Relaxed structures from a DFT study of Mg on Rh's site at the coherent twin boundary on (111) in Rh (Fm-3m)

They can include metastable forms and reference structures, such as a clean host or a free molecule. Learned potentials proposed many of the starting structures, and made any amorphous part.

A guest at one site (MgRh191), relaxed in r2SCAN:
192
Lattice="8.0634 -4.6554 0 0 9.3109 0 0 0 35.1183" pbc="T T T"
Rh 5.377 -0.001 -0.003
Rh 2.688 4.657 -0.003
Rh 8.062 4.655 -0.003
Rh 5.376 -3.104 2.189
Rh 1.343 -0.775 2.187
Rh 4.032 -0.775 2.187
Rh 6.721 -0.777 2.195
Rh 0.001 1.551 2.187
Rh 2.688 1.552 2.195
Rh 5.375 1.551 2.187
Rh 1.345 3.879 2.187
Rh 4.031 3.879 2.187
Rh 6.718 3.879 2.195
Rh 0 6.207 2.189
Rh 2.688 6.209 2.195
Rh 6.723 -3.875 4.389
Rh 5.371 -1.551 4.389
Rh 8.053 -1.546 4.371
Rh 1.345 0.776 4.389
Rh 4.031 0.776 4.389
Rh 6.716 0.78 4.389
Rh 2.688 3.103 4.389
Rh 5.386 3.11 4.371
Rh 1.342 5.427 4.389
Rh 4.034 5.427 4.389
Rh 2.688 7.747 4.371
Rh 0.005 7.76 4.389
Rh 6.721 -2.325 6.576
Rh 0.01 0.006 6.582
Rh 2.688 -0.008 6.568
Rh 5.366 0.006 6.582
Rh 8.062 -0.002 6.576
Rh 1.337 2.332 6.568
Rh 4.038 2.332 6.568
Rh 6.718 2.33 6.576
Rh 2.688 4.644 6.582
Rh 5.377 4.653 6.576
Rh 1.347 6.983 6.576
Rh 4.029 6.983 6.576
Rh 5.376 -3.104 8.777
Rh 8.05 -3.108 8.777
Rh 4.042 -0.785 8.777
Rh 6.719 -0.776 8.777
Rh 5.389 1.548 8.777
Mg 2.688 1.552 8.777
Rh 1.341 3.893 8.777
Rh 4.035 3.893 8.777
Rh 6.72 3.88 8.777
Rh 0 6.207 8.777
Rh 2.688 6.207 8.777
Rh 1.334 8.526 8.777
Rh 6.721 -2.325 10.978
Rh 0.01 0.006 10.973
Rh 2.688 -0.008 10.987
Rh 5.366 0.006 10.973
Rh 8.062 -0.002 10.978
Rh 1.337 2.332 10.987
Rh 4.038 2.332 10.987
Rh 6.718 2.33 10.978
Rh 2.688 4.644 10.973
Rh 5.377 4.653 10.978
Rh 1.347 6.983 10.978
Rh 4.029 6.983 10.978
Rh 6.723 -3.875 13.166
Rh 5.371 -1.551 13.166
Rh 8.053 -1.546 13.183
Rh 1.345 0.776 13.165
Rh 4.031 0.776 13.165
Rh 6.716 0.78 13.166
Rh 2.688 3.103 13.165
Rh 5.386 3.11 13.183
Rh 1.342 5.427 13.166
Rh 4.034 5.427 13.166
Rh 2.688 7.747 13.183
Rh 0.005 7.76 13.166
Rh 5.376 -3.104 15.365
Rh 1.343 -0.775 15.368
Rh 4.032 -0.775 15.368
Rh 6.721 -0.777 15.359
Rh 0.001 1.551 15.368
Rh 2.688 1.552 15.359
Rh 5.375 1.551 15.368
Rh 1.345 3.879 15.368
Rh 4.031 3.879 15.368
Rh 6.718 3.879 15.359
Rh 0 6.207 15.365
Rh 2.688 6.209 15.359
Rh 4.031 -2.328 17.56
Rh 6.719 -2.327 17.56
Rh 2.688 0.001 17.559
Rh 5.377 -0.001 17.558
Rh 1.344 2.327 17.559
Rh 4.031 2.327 17.559
Rh 6.72 2.328 17.56
Rh -0.001 4.655 17.56
Rh 2.688 4.657 17.558
Rh 5.376 4.655 17.56
Rh 8.062 4.655 17.558
Rh 1.344 6.983 17.56
Rh 6.72 -3.88 19.753
Rh 2.688 -1.552 19.754
Rh 5.376 -1.552 19.753
Rh 1.345 0.777 19.756
Rh 4.031 0.777 19.756
Rh 6.72 0.776 19.753
Rh 0 3.104 19.754
Rh 2.688 3.102 19.756
Rh 5.376 3.104 19.754
Rh 1.344 5.431 19.753
Rh 4.032 5.431 19.753
Rh 0 7.759 19.753
Rh 6.719 -0.776 21.949
Rh 6.72 3.88 21.949
Rh 2.688 6.207 21.949
Rh 5.376 -3.104 21.95
Rh 1.344 -0.776 21.95
Rh 4.032 -0.776 21.95
Rh 0 1.552 21.95
Rh 2.688 1.552 21.951
Rh 5.376 1.552 21.95
Rh 1.344 3.88 21.95
Rh 4.032 3.88 21.95
Rh 0 6.207 21.95
Rh 4.032 -2.328 24.137
Rh 6.72 -2.328 24.137
Rh 0 0 24.137
Rh 2.688 0 24.137
Rh 5.376 0 24.137
Rh 1.344 2.328 24.137
Rh 4.031 2.328 24.137
Rh 6.719 2.328 24.137
Rh 0 4.655 24.137
Rh 2.688 4.656 24.137
Rh 5.376 4.655 24.137
Rh 1.344 6.983 24.137
Rh 6.719 -3.879 26.336
Rh 2.688 -1.552 26.336
Rh 5.375 -1.552 26.336
Rh 1.344 0.776 26.336
Rh 4.031 0.776 26.336
Rh 6.72 0.776 26.336
Rh 0 3.104 26.336
Rh 2.688 3.103 26.336
Rh 5.376 3.104 26.336
Rh 1.343 5.431 26.336
Rh 4.032 5.431 26.336
Rh 0 7.759 26.336
Rh 4.032 -2.328 28.536
Rh 6.72 -2.328 28.536
Rh 0 0 28.536
Rh 2.688 0 28.536
Rh 5.376 0 28.536
Rh 1.344 2.328 28.536
Rh 4.031 2.328 28.536
Rh 6.719 2.328 28.536
Rh 0 4.655 28.536
Rh 2.688 4.656 28.536
Rh 5.376 4.655 28.536
Rh 1.344 6.983 28.536
Rh 5.376 -3.104 30.723
Rh 1.344 -0.776 30.722
Rh 4.032 -0.776 30.722
Rh 6.719 -0.776 30.724
Rh 0 1.552 30.722
Rh 2.688 1.552 30.722
Rh 5.376 1.552 30.722
Rh 1.344 3.88 30.722
Rh 4.032 3.88 30.722
Rh 6.72 3.88 30.724
Rh 0 6.207 30.723
Rh 2.688 6.207 30.724
Rh 6.72 -3.88 32.92
Rh 2.688 -1.552 32.919
Rh 5.376 -1.552 32.92
Rh 1.345 0.777 32.917
Rh 4.031 0.777 32.917
Rh 6.72 0.776 32.92
Rh 0 3.104 32.919
Rh 2.688 3.102 32.917
Rh 5.376 3.104 32.919
Rh 1.344 5.431 32.92
Rh 4.032 5.431 32.92
Rh 0 7.759 32.92
Rh 4.031 -2.328 35.113
Rh 6.719 -2.327 35.113
Rh 2.688 0.001 35.114
Rh 1.344 2.327 35.114
Rh 4.031 2.327 35.114
Rh 6.72 2.328 35.113
Rh -0.001 4.655 35.113
Rh 5.376 4.655 35.113
Rh 1.344 6.983 35.113

A guest at one site (MgRh191), relaxed in r2SCAN:
192
Lattice="8.0634 -4.6554 0 0 9.3109 0 0 0 35.1183" pbc="T T T"
Rh 4.034 -2.329 0.001
Rh 0 0 -0.003
Rh 4.03 2.327 0.001
Rh 0 4.658 0.001
Rh 5.367 -3.099 2.176
Rh 1.342 -0.775 2.19
Rh 4.028 -0.772 2.193
Rh 6.718 -0.781 2.193
Rh 0 1.55 2.19
Rh 2.696 1.557 2.176
Rh 5.381 1.553 2.193
Rh 1.345 3.874 2.193
Rh 4.036 3.883 2.193
Rh 6.721 3.88 2.19
Rh 0 6.198 2.176
Rh 2.683 6.209 2.193
Rh 6.711 -3.875 4.372
Rh 5.373 -1.553 4.389
Rh 2.678 -1.546 4.398
Rh 1.353 0.781 4.372
Rh 4.033 0.779 4.389
Rh 6.722 0.774 4.389
Rh 0 3.093 4.398
Rh 2.691 3.103 4.389
Rh 5.385 3.109 4.398
Rh 1.342 5.429 4.389
Rh 4.031 5.434 4.389
Rh 0 7.749 4.372
Rh 4.032 -2.328 6.58
Rh 6.717 -2.324 6.578
Mg 0 0 6.592
Rh 2.692 0.001 6.578
Rh 5.376 0 6.577
Rh 1.347 2.331 6.578
Rh 4.032 2.328 6.58
Rh 6.718 2.324 6.578
Rh 0 4.655 6.58
Rh 2.688 4.655 6.577
Rh 5.371 4.656 6.578
Rh 1.346 6.979 6.578
Rh 5.382 -3.107 8.772
Rh 1.357 -0.783 8.794
Rh 4.032 -0.777 8.779
Rh 6.72 -0.776 8.779
Rh 2.682 1.548 8.772
Rh 0 1.567 8.794
Rh 5.375 1.552 8.779
Rh 1.343 3.88 8.779
Rh 4.032 3.879 8.779
Rh 6.707 3.872 8.794
Rh 0 6.214 8.772
Rh 2.688 6.208 8.779
Rh 4.032 -2.328 10.98
Rh 6.716 -2.327 10.984
Rh 0 0 10.963
Rh 2.69 0.002 10.984
Rh 5.376 0 10.981
Rh 1.347 2.329 10.984
Rh 4.031 2.327 10.98
Rh 6.72 2.325 10.984
Rh 0 4.656 10.98
Rh 2.688 4.655 10.981
Rh 5.373 4.658 10.984
Rh 1.343 6.98 10.984
Rh 6.721 -3.88 13.167
Rh 2.688 -1.552 13.17
Rh 5.376 -1.552 13.167
Rh 1.343 0.775 13.167
Rh 4.032 0.776 13.167
Rh 6.72 0.776 13.167
Rh 0 3.104 13.17
Rh 2.688 3.104 13.167
Rh 5.376 3.104 13.17
Rh 1.344 5.431 13.167
Rh 4.032 5.431 13.167
Rh 0 7.76 13.167
Rh 5.376 -3.104 15.363
Rh 1.344 -0.776 15.364
Rh 4.032 -0.776 15.364
Rh 6.719 -0.776 15.364
Rh 0 1.551 15.364
Rh 2.688 1.552 15.363
Rh 5.376 1.552 15.364
Rh 1.344 3.879 15.364
Rh 4.032 3.88 15.364
Rh 6.72 3.88 15.364
Rh 0 6.207 15.363
Rh 2.688 6.207 15.364
Rh 4.032 -2.328 17.558
Rh 6.72 -2.328 17.559
Rh 0 0 17.558
Rh 2.688 0 17.559
Rh 5.376 0 17.557
Rh 1.344 2.328 17.559
Rh 4.031 2.328 17.558
Rh 6.72 2.328 17.559
Rh 0 4.656 17.558
Rh 2.688 4.655 17.557
Rh 5.376 4.655 17.559
Rh 1.344 6.983 17.559
Rh 6.72 -3.88 19.753
Rh 2.688 -1.552 19.754
Rh 5.376 -1.552 19.753
Rh 1.344 0.776 19.753
Rh 4.032 0.776 19.753
Rh 6.719 0.776 19.753
Rh 0 3.103 19.754
Rh 2.688 3.104 19.753
Rh 5.376 3.104 19.754
Rh 1.344 5.431 19.753
Rh 4.032 5.431 19.753
Rh 0 7.759 19.753
Rh 5.376 -3.104 21.949
Rh 1.344 -0.776 21.95
Rh 4.032 -0.776 21.949
Rh 6.72 -0.776 21.949
Rh 0 1.552 21.95
Rh 2.688 1.552 21.949
Rh 5.376 1.552 21.949
Rh 1.344 3.88 21.949
Rh 4.032 3.879 21.949
Rh 6.719 3.879 21.95
Rh 0 6.207 21.949
Rh 2.688 6.207 21.949
Rh 4.032 -2.328 24.136
Rh 6.719 -2.328 24.136
Rh 0 0 24.136
Rh 2.688 0 24.136
Rh 5.376 0 24.136
Rh 1.344 2.328 24.136
Rh 4.032 2.328 24.136
Rh 6.72 2.328 24.136
Rh 0 4.655 24.136
Rh 2.688 4.655 24.136
Rh 5.376 4.655 24.136
Rh 1.344 6.983 24.136
Rh 6.72 -3.88 26.336
Rh 2.688 -1.552 26.335
Rh 5.376 -1.552 26.336
Rh 1.344 0.776 26.336
Rh 4.032 0.776 26.336
Rh 6.719 0.776 26.336
Rh 0 3.104 26.335
Rh 2.688 3.104 26.336
Rh 5.376 3.104 26.335
Rh 1.344 5.431 26.336
Rh 4.032 5.431 26.336
Rh 0 7.759 26.336
Rh 4.031 -2.327 28.537
Rh 6.719 -2.327 28.535
Rh 0 0 28.535
Rh 2.688 0 28.535
Rh 5.376 0 28.535
Rh 1.344 2.328 28.535
Rh 4.032 2.328 28.537
Rh 6.719 2.327 28.535
Rh 0 4.655 28.537
Rh 2.688 4.655 28.535
Rh 5.375 4.656 28.535
Rh 1.344 6.983 28.535
Rh 5.376 -3.104 30.723
Rh 1.343 -0.775 30.72
Rh 4.032 -0.776 30.723
Rh 6.72 -0.776 30.723
Rh 0 1.551 30.72
Rh 2.688 1.552 30.723
Rh 5.376 1.552 30.723
Rh 1.344 3.879 30.723
Rh 4.032 3.88 30.723
Rh 6.72 3.88 30.72
Rh 0 6.208 30.723
Rh 2.688 6.207 30.723
Rh 6.72 -3.88 32.918
Rh 2.689 -1.552 32.92
Rh 5.375 -1.552 32.918
Rh 1.343 0.776 32.918
Rh 4.032 0.776 32.918
Rh 6.72 0.775 32.918
Rh 0 3.104 32.92
Rh 2.689 3.104 32.918
Rh 5.375 3.103 32.92
Rh 1.344 5.431 32.918
Rh 4.031 5.432 32.918
Rh 0 7.76 32.918
Rh 6.72 -2.327 35.11
Rh 2.688 -0.001 35.11
Rh 5.376 0 35.113
Rh 1.343 2.328 35.11
Rh 6.718 2.328 35.11
Rh 2.688 4.655 35.113
Rh 5.375 4.654 35.11
Rh 1.345 6.983 35.11

A guest at one site (MgRh191), relaxed in r2SCAN:
192
Lattice="8.0634 -4.6554 0 0 9.3109 0 0 0 35.1183" pbc="T T T"
Rh 5.372 0.004 -0.003
Rh 8.062 -0.005 -0.003
Rh 6.725 2.329 -0.003
Rh 2.69 4.65 -0.003
Rh 5.379 4.659 -0.003
Rh 4.026 6.984 -0.003
Rh 5.375 -3.1 2.192
Rh 8.054 -3.098 2.173
Rh 4.022 -0.77 2.201
Rh 6.716 -0.777 2.192
Rh 2.697 1.557 2.173
Rh 5.376 1.555 2.192
Rh 1.344 3.868 2.201
Rh 4.035 3.878 2.192
Rh 6.729 3.885 2.201
Rh 0.003 6.205 2.192
Rh 2.685 6.205 2.192
Rh 1.344 8.524 2.173
Rh 5.375 -1.552 4.39
Rh 8.06 -1.546 4.39
Mg 1.344 0.776 4.381
Rh 4.038 0.776 4.39
Rh 6.72 0.776 4.39
Rh 2.691 3.109 4.39
Rh 5.376 3.104 4.39
Rh 8.06 3.098 4.39
Rh 1.344 5.431 4.39
Rh 4.032 5.431 4.39
Rh 6.713 5.432 4.39
Rh 2.691 7.753 4.39
Rh 4.035 -2.326 6.578
Rh 6.728 -2.333 6.569
Rh 2.691 -0.002 6.595
Rh 5.375 -0.004 6.578
Rh 1.344 2.332 6.595
Rh 4.023 2.323 6.569
Rh 6.716 2.33 6.578
Rh 0.003 4.657 6.578
Rh 2.685 4.657 6.578
Rh 5.376 4.652 6.578
Rh 8.06 4.653 6.595
Rh 1.344 6.993 6.569
Rh 8.062 -3.103 8.783
Rh 4.037 -0.779 8.797
Rh 6.724 -0.776 8.777
Rh 5.373 1.548 8.777
Rh 2.689 1.553 8.783
Rh 8.062 1.555 8.777
Rh 1.344 3.885 8.797
Rh 4.028 3.879 8.777
Rh 6.715 3.877 8.797
Rh 2.69 6.211 8.777
Rh 5.378 6.204 8.777
Rh 1.344 8.533 8.783
Rh 4.034 -2.328 10.981
Rh 6.719 -2.327 10.981
Rh 0 0 10.982
Rh 2.688 0 10.982
Rh 5.377 -0.002 10.981
Rh 1.344 2.328 10.982
Rh 4.032 2.328 10.981
Rh 6.718 2.328 10.981
Rh 0.001 4.657 10.981
Rh 2.687 4.657 10.981
Rh 5.375 4.654 10.981
Rh 1.344 6.983 10.981
Rh 6.719 -3.879 13.168
Rh 2.688 -1.552 13.168
Rh 5.375 -1.552 13.168
Rh 1.344 0.776 13.168
Rh 4.032 0.776 13.168
Rh 6.72 0.776 13.166
Rh 0 3.104 13.168
Rh 2.688 3.104 13.168
Rh 5.376 3.104 13.168
Rh 1.344 5.431 13.168
Rh 4.032 5.431 13.166
Rh 0 7.759 13.168
Rh 5.376 -3.103 15.364
Rh 1.344 -0.776 15.364
Rh 4.032 -0.776 15.364
Rh 6.72 -0.776 15.364
Rh 0 1.552 15.364
Rh 2.688 1.552 15.364
Rh 5.375 1.552 15.364
Rh 1.344 3.88 15.364
Rh 4.032 3.879 15.364
Rh 6.719 3.879 15.364
Rh 0 6.208 15.364
Rh 2.687 6.208 15.364
Rh 4.032 -2.328 17.558
Rh 6.72 -2.328 17.558
Rh 0 0 17.558
Rh 2.688 0 17.558
Rh 5.376 0 17.558
Rh 1.344 2.328 17.558
Rh 4.032 2.328 17.558
Rh 6.719 2.328 17.558
Rh 0 4.656 17.558
Rh 2.688 4.656 17.558
Rh 5.376 4.655 17.558
Rh 1.344 6.983 17.558
Rh 6.72 -3.879 19.753
Rh 2.688 -1.552 19.753
Rh 5.375 -1.552 19.753
Rh 1.344 0.776 19.754
Rh 4.032 0.776 19.753
Rh 6.72 0.776 19.753
Rh 0 3.104 19.753
Rh 2.688 3.104 19.753
Rh 5.376 3.104 19.753
Rh 1.344 5.431 19.753
Rh 4.032 5.431 19.753
Rh 0 7.759 19.753
Rh 5.376 -3.104 21.949
Rh 1.344 -0.776 21.949
Rh 4.032 -0.776 21.949
Rh 6.72 -0.776 21.949
Rh 0 1.552 21.949
Rh 2.688 1.552 21.949
Rh 5.376 1.552 21.949
Rh 1.344 3.88 21.949
Rh 4.032 3.879 21.949
Rh 6.719 3.879 21.949
Rh 0 6.207 21.949
Rh 2.688 6.207 21.949
Rh 4.032 -2.328 24.136
Rh 6.719 -2.328 24.135
Rh 0 0 24.135
Rh 2.688 0 24.135
Rh 5.376 0 24.136
Rh 1.344 2.327 24.135
Rh 4.032 2.328 24.135
Rh 6.719 2.328 24.136
Rh 0 4.656 24.136
Rh 2.688 4.656 24.136
Rh 5.375 4.655 24.136
Rh 1.344 6.983 24.135
Rh 6.719 -3.879 26.335
Rh 2.688 -1.552 26.335
Rh 5.375 -1.552 26.337
Rh 1.344 0.776 26.334
Rh 4.032 0.776 26.335
Rh 6.72 0.776 26.335
Rh 0 3.104 26.335
Rh 2.688 3.104 26.335
Rh 5.376 3.104 26.337
Rh 1.344 5.431 26.337
Rh 4.032 5.431 26.335
Rh 0 7.759 26.335
Rh 4.032 -2.328 28.536
Rh 6.72 -2.328 28.535
Rh 0.001 0 28.533
Rh 2.687 0 28.533
Rh 5.376 0 28.536
Rh 1.344 2.327 28.533
Rh 4.032 2.328 28.535
Rh 6.719 2.328 28.536
Rh 0 4.655 28.536
Rh 2.688 4.655 28.536
Rh 5.376 4.655 28.536
Rh 1.344 6.983 28.535
Rh 5.375 -3.103 30.721
Rh 1.344 -0.776 30.721
Rh 4.032 -0.776 30.723
Rh 6.719 -0.776 30.721
Rh 0 1.552 30.721
Rh 2.688 1.552 30.721
Rh 5.376 1.552 30.721
Rh 1.344 3.88 30.723
Rh 4.032 3.88 30.721
Rh 6.719 3.879 30.723
Rh 0 6.207 30.721
Rh 2.688 6.207 30.721
Rh 2.689 -1.552 32.914
Rh 5.377 -1.553 32.923
Rh 1.344 0.776 32.92
Rh 4.032 0.775 32.914
Rh 6.72 0.776 32.918
Rh 0.001 3.104 32.914
Rh 2.687 3.104 32.914
Rh 5.374 3.103 32.923
Rh 8.063 3.104 32.914
Rh 1.344 5.433 32.923
Rh 4.032 5.431 32.918
Rh 6.719 5.43 32.914
Rh 6.711 -2.323 35.098
Rh 0.001 0.001 35.112
Rh 2.687 0.001 35.112
Rh 1.344 2.326 35.112
Rh 4.04 2.333 35.098
Rh 1.344 6.974 35.098

A guest at one site (MgRh191), relaxed in r2SCAN:
192
Lattice="8.0634 -4.6554 0 0 9.3109 0 0 0 35.1183" pbc="T T T"
Rh 0.01 0.006 0.005
Rh 5.366 0.006 0.005
Rh 2.688 4.644 0.005
Rh 5.376 -3.104 2.193
Rh 8.056 -3.104 2.193
Rh 4.035 -0.782 2.193
Rh 6.72 -0.776 2.193
Mg 2.688 1.552 2.192
Rh 5.383 1.552 2.193
Rh 1.341 3.886 2.193
Rh 4.035 3.886 2.193
Rh 6.719 3.879 2.193
Rh 0 6.207 2.193
Rh 2.688 6.207 2.193
Rh 1.34 8.529 2.193
Rh 5.379 -1.551 4.391
Rh 2.688 -1.54 4.382
Rh 1.335 0.771 4.408
Rh 4.041 0.771 4.408
Rh 6.72 0.773 4.391
Rh 0.01 3.098 4.382
Rh 2.688 3.114 4.408
Rh 5.366 3.098 4.382
Rh 8.06 3.105 4.391
Rh 1.347 5.433 4.391
Rh 4.029 5.433 4.391
Rh 6.719 5.428 4.391
Rh 4.033 -2.322 6.578
Rh 6.724 -2.332 6.578
Rh 2.688 0.002 6.581
Rh 5.385 -0.006 6.595
Rh 1.346 2.327 6.581
Rh 4.03 2.327 6.581
Rh 6.716 2.324 6.578
Rh 8.054 4.65 6.595
Rh 0.006 4.654 6.578
Rh 2.688 4.666 6.595
Rh 5.37 4.654 6.578
Rh 1.342 6.989 6.578
Rh 5.376 -3.104 8.781
Rh 1.345 -0.776 8.784
Rh 4.031 -0.776 8.784
Rh 6.717 -0.774 8.775
Rh 0 1.553 8.784
Rh 2.688 1.552 8.778
Rh 5.376 1.553 8.784
Rh 1.343 3.879 8.784
Rh 4.032 3.879 8.784
Rh 6.722 3.881 8.775
Rh 0 6.207 8.781
Rh 2.688 6.204 8.775
Rh 6.719 -2.326 10.98
Rh 0 0 10.981
Rh 2.688 0 10.981
Rh 5.375 0 10.981
Rh 8.062 0 10.98
Rh 1.344 2.328 10.981
Rh 4.032 2.328 10.981
Rh 6.72 2.329 10.98
Rh 2.688 4.655 10.981
Rh 5.377 4.655 10.98
Rh 1.345 6.982 10.98
Rh 4.031 6.982 10.98
Rh 6.719 -3.88 13.168
Rh 2.688 -1.552 13.166
Rh 5.376 -1.552 13.168
Rh 1.344 0.776 13.168
Rh 4.032 0.776 13.168
Rh 6.72 0.776 13.168
Rh 0 3.104 13.166
Rh 2.688 3.104 13.168
Rh 5.376 3.104 13.166
Rh 1.344 5.432 13.168
Rh 4.032 5.432 13.168
Rh 0 7.759 13.168
Rh 5.376 -3.104 15.364
Rh 1.344 -0.776 15.363
Rh 4.032 -0.776 15.363
Rh 6.719 -0.776 15.362
Rh 0 1.552 15.363
Rh 2.688 1.552 15.363
Rh 5.376 1.552 15.363
Rh 1.344 3.879 15.363
Rh 4.032 3.879 15.363
Rh 6.72 3.88 15.362
Rh 0 6.207 15.364
Rh 2.688 6.207 15.362
Rh 4.032 -2.328 17.558
Rh 6.72 -2.328 17.558
Rh 0 0 17.558
Rh 2.688 0 17.558
Rh 5.376 0 17.558
Rh 1.344 2.328 17.558
Rh 4.032 2.328 17.558
Rh 6.719 2.328 17.558
Rh 0 4.655 17.558
Rh 2.688 4.656 17.558
Rh 5.376 4.655 17.558
Rh 1.344 6.983 17.558
Rh 6.72 -3.88 19.752
Rh 2.688 -1.552 19.753
Rh 5.376 -1.552 19.752
Rh 1.344 0.776 19.752
Rh 4.032 0.776 19.752
Rh 6.719 0.776 19.752
Rh 0 3.104 19.753
Rh 2.688 3.104 19.752
Rh 5.376 3.104 19.753
Rh 1.344 5.431 19.752
Rh 4.031 5.431 19.752
Rh 0 7.759 19.752
Rh 5.376 -3.104 21.948
Rh 1.344 -0.776 21.948
Rh 4.032 -0.776 21.948
Rh 6.719 -0.776 21.948
Rh 0 1.552 21.948
Rh 2.688 1.552 21.948
Rh 5.376 1.552 21.948
Rh 1.344 3.879 21.948
Rh 4.032 3.879 21.948
Rh 6.72 3.88 21.948
Rh 0 6.207 21.948
Rh 2.688 6.207 21.948
Rh 4.032 -2.328 24.135
Rh 6.72 -2.328 24.135
Rh 0 0 24.135
Rh 2.688 0 24.134
Rh 5.376 0 24.135
Rh 1.344 2.328 24.134
Rh 4.032 2.328 24.134
Rh 6.72 2.328 24.135
Rh 0 4.655 24.135
Rh 2.688 4.655 24.135
Rh 5.376 4.655 24.135
Rh 1.344 6.983 24.135
Rh 6.719 -3.879 26.335
Rh 2.688 -1.551 26.335
Rh 5.375 -1.552 26.335
Rh 1.344 0.776 26.332
Rh 4.031 0.776 26.332
Rh 6.72 0.776 26.335
Rh 0 3.103 26.335
Rh 2.688 3.103 26.332
Rh 5.375 3.103 26.335
Rh 1.344 5.431 26.335
Rh 4.032 5.431 26.335
Rh 0 7.759 26.335
Rh 4.031 -2.328 28.534
Rh 6.719 -2.327 28.534
Rh 2.688 0.001 28.534
Rh 5.377 -0.001 28.535
Rh 1.344 2.327 28.534
Rh 4.031 2.327 28.534
Rh 6.72 2.328 28.534
Rh -0.001 4.655 28.534
Rh 2.688 4.657 28.535
Rh 5.376 4.655 28.534
Rh 8.062 4.655 28.535
Rh 1.344 6.983 28.534
Rh 5.376 -3.104 30.72
Rh 1.343 -0.776 30.717
Rh 4.033 -0.776 30.717
Rh 6.721 -0.777 30.726
Rh 0 1.551 30.717
Rh 2.688 1.552 30.723
Rh 5.376 1.551 30.717
Rh 1.345 3.88 30.717
Rh 4.031 3.88 30.717
Rh 6.718 3.878 30.726
Rh 0 6.207 30.72
Rh 2.688 6.209 30.726
Rh 6.723 -3.875 32.919
Rh 5.37 -1.551 32.919
Rh 8.055 -1.547 32.903
Rh 1.345 0.777 32.916
Rh 4.031 0.777 32.916
Rh 6.716 0.78 32.919
Rh 2.688 3.102 32.916
Rh 5.384 3.108 32.903
Rh 1.342 5.426 32.919
Rh 4.033 5.426 32.919
Rh 2.688 7.75 32.903
Rh 0.005 7.76 32.919
Rh 6.719 -2.324 35.114
Rh 2.688 -0.01 35.097
Rh 8.06 -0.001 35.114
Rh 1.336 2.333 35.097
Rh 4.04 2.333 35.097
Rh 6.72 2.331 35.114
Rh 5.379 4.654 35.114
Rh 1.347 6.981 35.114
Rh 4.029 6.981 35.114
